Computed properties of RaAuOF (P4/nmm)

RaAuOF was derived from RaAgSF (P4/nmm; itself a constructed crystal) by replacing Ag by Au, then replacing S by O.

The geometry is from r2SCAN (our DFT code, 540 eV cutoff) under symmetry constraints. Values from the hybrid HSE06 (our DFT code), PBEsol (VASP) and the machine-learned potential PET-MAD-S 1.6 follow a separate relaxation.

Computing times, on virtual CPUs of a shared AMD EPYC server
Method | k-points | One run
r2SCAN (our DFT code) | 6×6×3 | 39 s on 1 CPU
r2SCAN (VASP) | 6×6×3 | not given
PBEsol (VASP) | 6×6×3 | not given
mBJ (VASP) | 6×6×3 | not given
HSE06 (our DFT code) | 4×4×2 | 84 s on 1 CPU
HSE12s (our DFT code) | 4×4×2 | 2.1 min on 1 CPU
PET-MAD-S 1.6 | n/a | under 1 s on 1 CPU
One run is the wall time to compute the 8-atom cell from scratch, at fixed geometry with those k-points, plus any analysis of its bands, orbitals and charges, which differs between methods. Semilocal runs correct the energies, forces and stresses of HSE06 (our DFT code) and HSE12s (our DFT code) for a coarse k-mesh, and a single run's time leaves them out.

Spin-orbit coupling is left out of the properties listed below, though the crystal holds Ra. The HSE06 k-mesh is coarse, which can put its gap about 0.1 eV off.

Property | r2SCAN | HSE06 | PBEsol | PET-MAD-S 1.6
Band gap (eV) | 0.00 | 0.59 | 0.00 | n/a
Formation energy (eV/atom) | −1.876 | −1.669 | −1.747 | n/a
Volume per atom (Å³) | 18.41 | 18.44 | 17.79 | 18.20
Harmonic-mean electron mass (m_e) | n/a | 0.471 | n/a | n/a
Harmonic-mean hole mass (m_e) | n/a | 0.93 | n/a | n/a
Highest TO phonon at Γ (cm⁻¹) | 340 | n/a | 340 | 288

It has no band gap in r2SCAN.

At 0 K, r2SCAN finds it unstable, with imaginary vibration at the zone centre (down to 219i cm⁻¹).

The crystal is tetragonal (P4/nmm). Its primitive cell in JSON:
{"lattice_angstrom": [[3.9346, 0.0, 0.0], [0.0, 3.9346, 0.0], [0.0, 0.0, 9.5112]], "species": ["F", "F", "O", "O", "Au", "Au", "Ra", "Ra"], "fractional": [[0.0, 0.0, 0.5], [0.5, 0.5, 0.5], [0.5, 0.0, 0.816], [0.0, 0.5, 0.184], [0.0, 0.0, 0.0], [0.5, 0.5, 0.0], [0.5, 0.0, 0.3118], [0.0, 0.5, 0.6882]]}

Ra has 4 F at 2.66 and 4 O at 3.04 Å.